Relaxed structures from a DFT study of the Σ19 (532)[-111] symmetric tilt grain boundary in CsCl-type NiAl

They can include metastable forms and reference structures, such as a clean host or a free molecule. Learned potentials proposed many of the starting structures, and made any amorphous part.

One form of the boundary (50 Al and 50 Ni atoms), relaxed in r2SCAN:
100
Lattice="4.9602 0 0 1.6534 10.1922 0 0 0 23.6394" pbc="T T T"
Al 1.681 4.256 0.512
Ni 4.172 4.265 0.482
Al 1.678 0.313 0.911
Ni 4.164 0.294 0.894
Al 3.183 6.391 1.221
Ni 5.621 6.365 1.258
Al 3.382 2.422 1.946
Ni 0.902 2.442 1.986
Ni 2.407 8.594 2.102
Al 4.908 8.602 2.144
Ni 2.554 4.507 2.901
Al 4.988 4.516 2.97
Al 4.985 0.541 3.257
Ni 2.52 0.577 3.311
Al 1.594 6.675 3.415
Ni 4.034 6.712 3.384
Al 1.684 2.665 4.344
Al 3.295 8.786 4.34
Ni 4.185 2.635 4.366
Ni 5.811 8.756 4.379
Al 4.966 6.759 5.538
Ni 0.857 0.557 5.649
Ni 2.495 6.813 5.559
Al 3.349 0.533 5.657
Al 3.333 4.519 5.817
Ni 0.863 4.466 6.044
Al 3.337 8.619 6.921
Ni 5.851 8.62 6.878
Ni 4.271 2.449 6.989
Al 1.767 2.412 7.063
Al 1.609 6.399 7.694
Ni 4.07 6.372 7.68
Ni 2.585 0.342 8.031
Al 0.077 0.329 8.061
Ni 2.579 4.273 8.384
Al 5.039 4.274 8.437
Ni 2.394 8.307 9.129
Al 4.915 8.307 9.087
Ni 0.975 2.175 9.384
Al 3.446 2.186 9.377
Al 3.273 6.156 9.971
Ni 5.73 6.152 9.968
Al 1.685 0.012 10.381
Ni 4.155 0.013 10.394
Al 1.765 4.039 10.768
Ni 4.268 4.05 10.798
Al 1.562 8.031 11.41
Ni 4.015 8.038 11.388
Ni 2.628 1.887 11.691
Al 5.089 1.903 11.688
Ni 2.442 5.927 12.302
Al 4.933 5.936 12.331
Ni 2.45 9.898 12.714
Al 4.935 9.879 12.73
Al 3.43 3.801 13.041
Ni 0.992 3.827 13.077
Al 3.231 7.77 13.766
Ni 5.711 7.751 13.806
Ni 4.206 1.599 13.922
Al 1.705 1.59 13.963
Ni 4.06 5.685 14.72
Al 1.625 5.676 14.79
Ni 4.093 9.615 15.131
Al 1.629 9.651 15.077
Ni 2.58 3.481 15.204
Al 5.019 3.517 15.235
Ni 0.802 1.437 16.199
Al 3.319 1.406 16.16
Al 4.93 7.527 16.164
Ni 2.429 7.557 16.186
Al 1.648 3.434 17.358
Ni 4.118 3.379 17.379
Ni 5.756 9.635 17.469
Al 3.265 9.66 17.477
Al 3.28 5.673 17.637
Ni 5.75 5.726 17.864
Ni 0.762 1.573 18.698
Al 3.276 1.573 18.741
Ni 2.343 7.743 18.809
Al 4.846 7.78 18.882
Ni 2.544 3.821 19.5
Al 5.004 3.793 19.514
Ni 4.029 9.85 19.85
Al 6.536 9.863 19.88
Ni 4.034 5.919 20.204
Al 1.574 5.919 20.256
Al 1.699 1.885 20.907
Ni 4.219 1.885 20.948
Al 3.167 8.006 21.196
Ni 5.638 8.017 21.204
Ni 0.884 4.04 21.788
Al 3.341 4.036 21.791
Ni 2.458 10.179 22.214
Al 4.928 10.18 22.201
Ni 2.346 6.142 22.617
Al 4.848 6.153 22.588
Ni 2.599 2.154 23.207
Al 5.052 2.161 23.229
Al 1.525 8.289 23.508
Ni 3.985 8.305 23.511

One form of the boundary (54 Al and 54 Ni atoms), relaxed in r2SCAN:
108
Lattice="4.9602 0 0 1.6534 10.1922 0 0 0 25.6299" pbc="T T T"
Ni 2.993 4.175 0.345
Al 5.483 4.169 0.345
Al 0.559 0.131 0.834
Ni 3.04 0.129 0.838
Ni 4.774 6.339 1.316
Al 2.291 6.359 1.338
Al 2.11 2.279 1.645
Ni 4.581 2.261 1.699
Al 3.985 8.477 2.321
Ni 1.533 8.509 2.422
Al 3.883 4.457 2.644
Ni 1.4 4.469 2.653
Ni 1.421 0.396 3.121
Al 3.897 0.383 3.217
Ni 3.157 6.6 3.631
Al 5.608 6.638 3.593
Ni 2.858 2.548 3.82
Al 5.347 2.548 3.985
Al 2.453 8.716 4.818
Ni 4.903 4.821 4.91
Ni 4.935 8.747 4.874
Al 2.426 4.665 4.97
Al 2.272 0.812 5.413
Ni 3.738 2.763 6.031
Ni 1.207 2.79 6.108
Ni 3.538 6.779 6.16
Al 6.001 6.761 6.216
Al 4.699 0.695 6.622
Al 4.444 4.671 7.253
Ni 1.966 4.771 7.315
Ni 1.907 8.688 7.446
Al 4.375 8.789 7.381
Al 2.635 2.476 8.1
Ni 5.087 2.519 8.272
Al 2.791 6.617 8.517
Ni 5.246 6.628 8.513
Al 1.12 0.349 8.974
Ni 3.617 0.331 8.969
Al 1.048 4.421 9.535
Ni 3.519 4.412 9.53
Ni 3.681 8.454 9.841
Al 6.135 8.442 9.868
Ni 1.806 2.233 10.408
Al 4.301 2.242 10.475
Ni 1.966 6.301 10.836
Al 4.433 6.299 10.844
Ni 0.274 0.106 11.323
Al 2.752 0.115 11.315
Al 2.687 4.126 11.82
Ni 5.159 4.127 11.85
Al 2.825 8.175 12.197
Ni 5.325 8.171 12.19
Al 1.01 1.98 12.776
Ni 3.473 1.986 12.774
Al 1.13 6.023 13.16
Ni 3.621 6.018 13.16
Al 6.055 10.062 13.649
Ni 3.573 10.063 13.653
Ni 1.84 3.853 14.131
Al 4.322 3.833 14.153
Ni 2.033 7.932 14.514
Al 4.504 7.913 14.46
Al 2.628 1.715 15.136
Ni 5.08 1.684 15.237
Al 2.731 5.735 15.459
Ni 5.213 5.723 15.468
Ni 5.193 9.796 15.936
Al 2.717 9.809 16.032
Al 1.006 3.554 16.408
Ni 3.457 3.592 16.445
Ni 3.756 7.644 16.635
Al 1.266 7.644 16.8
Al 4.161 1.477 17.633
Ni 1.679 1.445 17.689
Ni 1.711 5.371 17.725
Al 4.188 5.527 17.784
Al 4.341 9.38 18.228
Ni 2.876 7.43 18.846
Ni 5.406 7.403 18.923
Al 0.612 3.431 19.031
Ni 3.076 3.413 18.975
Al 1.915 9.497 19.437
Ni 4.647 5.421 20.13
Al 2.17 5.522 20.068
Al 2.238 1.404 20.196
Ni 4.706 1.504 20.261
Al 3.979 7.717 20.915
Ni 1.527 7.673 21.087
Ni 1.368 3.564 21.328
Al 3.823 3.576 21.332
Al 5.493 9.843 21.789
Ni 2.996 9.861 21.784
Ni 3.094 5.78 22.345
Al 5.565 5.771 22.35
Ni 2.932 1.738 22.656
Al 0.479 1.75 22.683
Ni 4.807 7.96 23.223
Al 2.313 7.95 23.29
Al 2.181 3.894 23.659
Ni 4.647 3.891 23.651
Al 3.861 10.077 24.13
Ni 6.339 10.086 24.138
Al 3.926 6.066 24.635
Ni 1.454 6.065 24.665
Ni 1.288 2.022 25.005
Al 3.789 2.017 25.012
Ni 3.14 8.206 25.589
Al 5.603 8.212 25.591

One form of the boundary (108 Al and 108 Ni atoms), relaxed in r2SCAN:
216
Lattice="9.9204 0 0 -3.3068 10.1922 0 0 0 25.5591" pbc="T T T"
Ni 0.239 4.132 0.159
Al 2.725 4.131 0.193
Ni 5.199 4.123 0.172
Al 7.686 4.117 0.193
Ni 0.316 0.112 0.706
Al 2.804 0.115 0.739
Ni 5.298 0.097 0.722
Al 7.76 0.112 0.699
Al -0.483 6.303 1.184
Ni 2.011 6.315 1.181
Al 4.477 6.309 1.164
Ni 6.97 6.289 1.181
Al -0.615 2.242 1.54
Ni 1.835 2.235 1.587
Al 4.363 2.239 1.551
Ni 6.824 2.212 1.635
Al 1.221 8.44 2.18
Al 6.179 8.444 2.152
Ni -1.234 8.465 2.225
Ni 3.719 8.461 2.174
Ni -1.405 4.398 2.474
Al 1.086 4.424 2.473
Ni 3.568 4.439 2.468
Al 6.049 4.412 2.471
Ni 3.687 0.318 3.082
Ni 8.626 0.338 3.053
Al 1.173 0.363 3.081
Al 6.128 0.35 3.117
Al -2.133 6.601 3.492
Ni 0.321 6.615 3.519
Al 2.818 6.618 3.511
Ni 5.272 6.621 3.494
Ni 0.2 2.516 3.768
Al 2.762 2.486 3.797
Ni 5.159 2.52 3.771
Al 7.662 2.478 3.941
Ni 6.934 8.665 4.536
Ni 1.947 8.706 4.627
Al 4.433 8.772 4.622
Al -0.542 4.667 4.747
Ni 1.979 4.714 4.716
Al 4.471 4.692 4.747
Ni 6.923 4.765 4.69
Al -0.551 8.814 4.694
Al 9.652 0.576 5.461
Al 4.534 0.69 5.507
Ni -1.377 6.74 5.843
Al 1.085 6.736 5.793
Al 6.061 6.771 5.801
Al 1.278 2.754 5.891
Ni 6.2 2.79 5.919
Ni 3.589 6.793 5.858
Ni 8.782 2.708 6.027
Ni 3.705 2.849 5.952
Ni 2.188 0.582 6.427
Al 7.199 0.787 6.57
Al 7.448 4.65 7.019
Ni 0.041 4.755 7.074
Al 2.524 4.771 7.068
Ni 4.967 4.827 7.078
Ni 0.04 8.588 7.132
Ni 4.969 8.75 7.124
Al 2.476 8.692 7.208
Al -2.436 8.783 7.167
Al 5.283 2.538 7.993
Al 0.296 2.523 8.139
Ni 2.731 2.509 8.095
Ni 7.752 2.535 8.186
Ni -1.826 6.614 8.345
Al 0.643 6.611 8.414
Ni 3.175 6.617 8.418
Al 5.598 6.651 8.405
Al 3.776 0.359 8.583
Al 8.776 0.378 8.8
Ni 1.332 0.435 8.897
Ni 6.284 0.406 8.875
Al 3.866 4.419 9.345
Ni 1.397 4.473 9.337
Ni 6.347 4.468 9.329
Al -1.099 4.469 9.356
Al -1.005 8.485 9.648
Ni 1.486 8.527 9.585
Ni 6.471 8.52 9.563
Al 3.954 8.495 9.693
Ni 4.52 2.205 10.26
Al 2.068 2.28 10.334
Ni -0.463 2.25 10.356
Al 7.004 2.273 10.357
Al 7.227 6.359 10.644
Ni 4.753 6.329 10.669
Ni -0.209 6.352 10.677
Al 2.266 6.359 10.664
Ni 3.009 0.123 11.113
Al 0.513 0.132 11.158
Al 5.465 0.126 11.168
Ni 7.938 0.137 11.186
Al 0.485 4.172 11.641
Ni 2.952 4.161 11.628
Al 5.439 4.152 11.634
Ni 7.906 4.166 11.646
Ni -1.861 8.216 12.009
Al 0.597 8.219 12.037
Ni 3.094 8.214 12.041
Al 5.565 8.211 12.018
Ni 1.233 2.02 12.61
Al 3.739 2.009 12.594
Ni 6.197 2.012 12.633
Al 8.691 2.014 12.645
Ni 6.375 6.06 12.938
Al -1.073 6.076 12.973
Ni 1.414 6.069 12.951
Al 3.888 6.061 12.973
Al -1.146 10.08 13.479
Ni 1.316 10.095 13.502
Al 3.809 10.077 13.519
Ni 6.297 10.08 13.486
Al 2.136 3.883 13.944
Ni -0.356 3.904 13.96
Ni 4.602 3.877 13.96
Al 7.096 3.89 13.963
Al 2.251 7.953 14.33
Al 7.229 7.95 14.32
Ni -0.211 7.98 14.414
Ni 4.778 7.957 14.367
Al 0.434 1.749 14.931
Ni 2.894 1.731 14.954
Ni 7.847 1.727 15.005
Al 5.393 1.752 14.96
Ni 3.045 5.753 15.247
Al 0.564 5.781 15.25
Al 5.528 5.769 15.253
Ni 8.019 5.795 15.253
Ni -2.012 9.854 15.833
Al 0.486 9.842 15.897
Al 5.441 9.83 15.86
Ni 2.927 9.874 15.861
Ni 1.341 3.571 16.274
Al 3.796 3.574 16.291
Ni 6.292 3.577 16.298
Al 8.747 3.591 16.271
Ni 6.414 7.676 16.548
Ni 1.454 7.672 16.55
Al 3.851 7.706 16.577
Al -1.049 7.715 16.721
Ni -0.321 1.527 17.315
Al 2.18 1.42 17.401
Ni 4.667 1.487 17.406
Al 7.165 1.378 17.474
Ni -0.309 5.427 17.47
Al 2.143 5.5 17.527
Ni 4.634 5.478 17.495
Al 7.156 5.525 17.527
Al -3.038 9.616 18.24
Al 2.079 9.502 18.286
Al 0.553 3.421 18.581
Ni 3.024 3.399 18.637
Al 5.528 3.456 18.573
Ni 7.99 3.452 18.622
Ni 2.908 7.343 18.731
Ni 0.413 7.402 18.699
Al 5.335 7.438 18.67
Ni -2.168 7.485 18.807
Ni 4.426 9.61 19.206
Al -0.585 9.405 19.35
Al 4.09 5.421 19.848
Al -0.835 5.542 19.798
Ni 1.645 1.442 19.904
Al 9.049 1.409 19.947
Ni 6.573 1.604 19.911
Ni 1.647 5.365 19.858
Ni 6.573 5.437 19.854
Al 4.137 1.5 19.988
Al 1.331 7.654 20.773
Ni 3.883 7.683 20.875
Al 6.318 7.669 20.918
Ni -1.138 7.657 20.965
Ni 8.44 3.578 21.125
Al 1.016 3.542 21.185
Ni 3.438 3.575 21.198
Al 5.971 3.582 21.193
Al 2.837 9.834 21.362
Al -2.162 9.814 21.579
Ni 0.33 9.786 21.655
Ni 5.282 9.757 21.676
Ni 0.267 5.724 22.108
Ni 5.216 5.719 22.116
Al 7.713 5.723 22.135
Al 2.747 5.773 22.125
Ni 0.143 1.672 22.343
Ni 5.127 1.666 22.365
Al 7.618 1.707 22.427
Al 2.66 1.697 22.473
Ni 2.093 7.988 23.04
Al -0.39 7.919 23.137
Al 4.546 7.912 23.113
Ni 7.077 7.942 23.135
Al -0.613 3.833 23.424
Al 4.347 3.834 23.443
Ni 1.861 3.863 23.448
Ni 6.823 3.841 23.457
Al 1.148 10.066 23.947
Ni 3.605 10.07 23.892
Al 6.1 10.06 23.938
Ni -1.324 10.055 23.965
Ni -1.293 6.026 24.425
Al 1.175 6.041 24.414
Ni 3.662 6.031 24.408
Al 6.129 6.02 24.421
Al 1.048 1.981 24.797
Ni 3.52 1.978 24.821
Al 6.017 1.973 24.816
Ni 8.475 1.977 24.789
Al -2.078 8.178 25.425
Ni 0.417 8.18 25.413
Al 2.875 8.183 25.374
Ni 5.38 8.172 25.389

One form of the boundary (50 Al and 50 Ni atoms), relaxed in r2SCAN:
100
Lattice="4.9602 0 0 1.6534 10.1922 0 0 0 23.664" pbc="T T T"
Ni 1.689 9.019 0.321
Al 4.145 9.013 0.377
Al 4.098 4.935 0.757
Ni 1.598 4.951 0.751
Ni 1.533 0.948 1.176
Al 4.029 0.94 1.167
Ni 3.363 7.124 1.778
Al 5.825 7.129 1.759
Al 0.732 3.081 2.111
Ni 3.207 3.075 2.136
Al 2.445 9.243 2.661
Ni 4.933 9.211 2.682
Al 2.484 5.235 3.002
Ni 4.997 5.24 3.037
Al 2.364 1.203 3.472
Ni 4.824 1.222 3.469
Al 4.113 7.348 4.146
Ni 1.628 7.361 4.159
Ni 1.617 3.445 4.472
Al 4.091 3.401 4.477
Ni 3.245 9.481 4.946
Al 5.718 9.537 4.946
Al 2.483 5.609 5.631
Ni 4.966 5.592 5.57
Al 0.738 1.374 5.663
Ni 3.167 1.37 5.714
Ni 3.336 7.643 6.68
Al 5.808 7.584 6.744
Ni 3.308 3.707 6.764
Al 0.847 3.753 6.786
Ni 1.847 9.728 7.202
Al 4.211 1.694 7.821
Ni 1.743 1.755 7.777
Al 4.17 5.687 7.933
Al 4.269 9.697 7.937
Ni 1.713 5.704 7.98
Ni 5.002 3.613 9.045
Al 2.523 3.625 9.059
Al 2.55 7.752 9.097
Ni 5.029 7.656 9.179
Al 0.84 1.42 9.924
Ni 3.258 1.452 9.973
Al 5.855 5.535 10.282
Ni 3.385 5.553 10.276
Al 5.883 9.503 10.604
Ni 3.449 9.47 10.654
Ni 1.629 3.337 11.31
Al 4.117 3.354 11.301
Ni 1.807 7.427 11.528
Al 4.263 7.392 11.606
Al 2.468 1.179 12.209
Ni 4.925 1.173 12.153
Ni 5.015 5.241 12.583
Al 2.515 5.257 12.589
Ni 5.08 9.245 13.008
Al 2.585 9.253 12.999
Al 0.789 3.063 13.591
Ni 3.251 3.068 13.61
Al 5.881 7.111 13.943
Ni 3.407 7.118 13.968
Al 4.169 0.949 14.493
Ni 1.68 0.981 14.514
Al 4.13 4.957 14.834
Ni 1.617 4.953 14.869
Ni 1.79 8.971 15.301
Al 4.25 8.99 15.304
Al 2.501 2.844 15.978
Ni 4.985 2.831 15.991
Ni 4.996 6.748 16.304
Al 2.522 6.791 16.309
Al 0.896 0.655 16.778
Ni 3.368 0.711 16.778
Ni 1.647 4.6 17.402
Al 4.131 4.583 17.463
Ni 3.447 8.822 17.546
Al 5.875 8.818 17.495
Ni 3.277 2.549 18.512
Al 0.805 2.608 18.576
Al 5.767 6.439 18.618
Ni 3.306 6.485 18.596
Ni 4.767 0.464 19.034
Ni 4.87 8.438 19.609
Al 2.403 8.498 19.653
Al 2.345 0.495 19.769
Al 2.443 4.505 19.765
Ni 4.901 4.488 19.812
Al 4.064 2.44 20.929
Ni 1.611 6.579 20.877
Al 4.09 6.567 20.891
Ni 1.584 2.537 21.011
Ni 3.356 8.74 21.805
Al 5.774 8.773 21.756
Ni 3.228 4.639 22.108
Al 0.758 4.657 22.114
Al 0.73 0.689 22.436
Ni 3.165 0.722 22.486
Al 2.496 6.838 23.133
Ni 4.985 6.855 23.142
Al 2.351 2.8 23.438
Ni 4.806 2.765 23.36

The cleaved cell (50 Al and 50 Ni atoms), relaxed in r2SCAN:
100
Lattice="4.9602 0 0 1.6534 10.1922 0 0 0 36.6394" pbc="T T F"
Al 4.955 6.687 6.905
Ni 2.428 6.639 7.077
Al 3.329 0.52 7.353
Ni 0.798 0.506 7.509
Al 3.379 4.542 7.651
Ni 0.893 4.638 7.853
Al 3.324 8.58 8.137
Ni 5.82 8.582 8.26
Al 1.731 2.442 8.519
Ni 4.242 2.444 8.615
Ni 4.139 6.459 9.224
Al 1.664 6.445 9.253
Ni 2.496 0.258 9.639
Al 4.981 0.256 9.676
Ni 2.583 4.267 10.015
Al 5.041 4.295 10.055
Ni 2.499 8.311 10.595
Al 4.971 8.319 10.581
Ni 0.96 2.147 10.941
Al 3.417 2.145 10.943
Al 3.317 6.168 11.52
Ni 5.782 6.173 11.537
Al 3.339 10.185 11.961
Ni 5.805 10.178 11.973
Al 1.762 4.036 12.343
Ni 4.253 4.038 12.347
Al 1.626 8.038 12.931
Ni 4.087 8.039 12.94
Al 5.09 1.893 13.249
Ni 2.623 1.879 13.265
Ni 2.47 5.934 13.856
Al 4.964 5.931 13.873
Ni 2.47 9.895 14.278
Al 4.959 9.874 14.302
Ni 0.996 3.824 14.639
Al 3.44 3.798 14.599
Al 3.259 7.768 15.322
Ni 5.738 7.744 15.352
Al 1.72 1.583 15.531
Ni 4.224 1.598 15.486
Ni 4.099 5.672 16.227
Al 1.663 5.67 16.346
Al 1.659 9.639 16.64
Ni 4.124 9.598 16.695
Ni 2.604 3.469 16.765
Al 5.04 3.515 16.8
Al 3.346 1.396 17.718
Al 4.959 7.507 17.722
Ni 0.828 1.433 17.767
Ni 2.461 7.54 17.772
Al 1.672 3.442 18.917
Ni 4.142 3.37 18.943
Al 3.29 9.649 19.038
Ni 5.785 9.627 19.024
Al 3.328 5.672 19.247
Ni 5.804 5.737 19.438
Ni 0.747 1.567 20.241
Al 3.263 1.57 20.287
Ni 2.382 7.75 20.404
Al 4.883 7.782 20.461
Ni 2.57 3.837 21.06
Al 5.025 3.813 21.071
Ni 4.03 9.851 21.409
Al 6.54 9.868 21.445
Ni 4.082 5.932 21.816
Al 1.616 5.93 21.856
Al 1.668 1.893 22.437
Ni 4.184 1.896 22.476
Al 3.201 8.02 22.789
Ni 5.676 8.027 22.796
Ni 0.879 4.069 23.347
Al 3.341 4.06 23.356
Ni 2.435 10.188 23.779
Al 4.917 10.181 23.761
Ni 2.407 6.17 24.244
Al 4.902 6.174 24.224
Ni 2.524 2.146 24.699
Al 4.991 2.169 24.739
Al 1.562 8.304 25.129
Ni 4.025 8.306 25.099
Al 1.658 4.29 25.688
Ni 4.15 4.299 25.689
Al 1.63 0.289 26.099
Ni 4.125 0.284 26.096
Al 3.249 6.442 26.551
Ni 5.741 6.405 26.589
Al 3.264 2.419 27.006
Ni 0.781 2.418 27.055
Ni 2.388 8.621 27.413
Al 4.876 8.593 27.386
Ni 2.479 4.592 28.015
Al 4.929 4.589 28.115
Ni 2.446 0.548 28.425
Al 4.907 0.544 28.543
Ni 4.081 6.78 28.755
Al 1.608 6.695 28.958
Ni 4.023 2.659 29.182
Al 1.593 2.688 29.325
Ni 5.638 8.788 29.563
Al 3.207 8.815 29.734

The cleaved cell (50 Al and 50 Ni atoms), relaxed in r2SCAN:
100
Lattice="4.9602 0 0 1.6534 10.1922 0 0 0 36.6394" pbc="T T F"
Al 3.329 8.284 6.604
Ni 5.751 8.284 6.806
Al 1.715 6.176 7.342
Ni 4.189 6.208 7.597
Al 0.113 0.035 7.751
Ni 4.235 10.109 7.966
Al 5.186 4.038 8.12
Ni 2.724 4.206 8.325
Ni 2.456 8.033 8.946
Al 3.507 1.95 8.957
Al 4.955 8.027 8.962
Ni 1.071 1.895 9.06
Ni 5.848 5.917 9.807
Al 3.363 5.947 9.85
Ni 5.867 9.965 10.138
Al 3.373 9.922 10.173
Al 1.869 3.773 10.46
Ni 4.395 3.791 10.459
Al 1.606 7.803 11.235
Ni 4.054 7.777 11.309
Ni 2.686 1.63 11.357
Al 5.145 1.65 11.353
Ni 2.418 5.725 12.191
Al 4.945 5.713 12.227
Ni 2.486 9.69 12.489
Al 4.979 9.686 12.493
Ni 1.023 3.554 12.657
Al 3.457 3.559 12.663
Al 1.745 1.418 13.649
Ni 4.242 1.451 13.604
Ni 5.753 7.6 13.619
Al 3.278 7.545 13.67
Ni 2.555 3.361 14.811
Al 5.024 3.403 14.817
Al 1.609 5.589 14.754
Al 1.668 9.576 14.844
Ni 4.127 9.547 14.878
Ni 4.042 5.574 15.105
Ni 0.872 1.417 15.903
Al 3.379 1.383 15.858
Ni 2.444 7.565 16.043
Al 4.963 7.586 16.014
Al 1.632 3.535 16.976
Ni 4.097 3.495 16.98
Al 3.302 9.698 17.238
Ni 5.798 9.682 17.238
Al 3.281 5.768 17.552
Ni 5.759 5.808 17.619
Ni 0.704 1.675 18.351
Al 3.226 1.689 18.405
Ni 2.372 7.856 18.65
Al 4.883 7.873 18.711
Ni 2.477 3.922 19.158
Al 4.945 3.891 19.17
Ni 4.054 9.977 19.595
Al 6.55 9.981 19.631
Al 1.585 6.011 20.032
Ni 4.051 6.005 20.019
Al 1.615 1.978 20.578
Ni 4.121 1.968 20.61
Al 3.231 8.128 20.998
Ni 5.724 8.126 21.016
Ni 0.801 4.144 21.456
Al 3.27 4.129 21.477
Al 3.257 0.082 21.945
Ni 0.789 0.079 21.955
Ni 2.41 6.26 22.393
Al 4.89 6.264 22.384
Ni 2.442 2.235 22.87
Al 4.92 2.243 22.878
Ni 4.08 8.413 23.336
Al 1.601 8.408 23.352
Al 1.592 4.392 23.802
Ni 4.063 4.407 23.791
Ni 4.071 0.347 24.285
Al 1.6 0.353 24.288
Al 3.228 6.539 24.717
Ni 5.7 6.535 24.715
Ni 0.742 2.505 25.156
Al 3.234 2.499 25.163
Ni 2.435 8.67 25.707
Al 4.902 8.673 25.7
Ni 2.445 4.67 26.149
Al 4.908 4.676 26.12
Al 4.91 0.615 26.588
Ni 2.438 0.599 26.663
Al 1.537 6.776 27.023
Ni 4.009 6.804 27.04
Al 1.601 2.786 27.401
Ni 4.093 2.789 27.371
Ni 5.739 8.966 28.029
Al 3.232 9.002 28.17
Ni 0.79 4.841 28.482
Al 3.264 4.87 28.586
Ni 0.791 1.069 28.805
Al 3.295 0.94 28.984
Ni 2.357 7.02 29.159
Al 4.884 7.027 29.308
Ni 4.361 2.998 29.725
Al 1.85 3.012 30.036
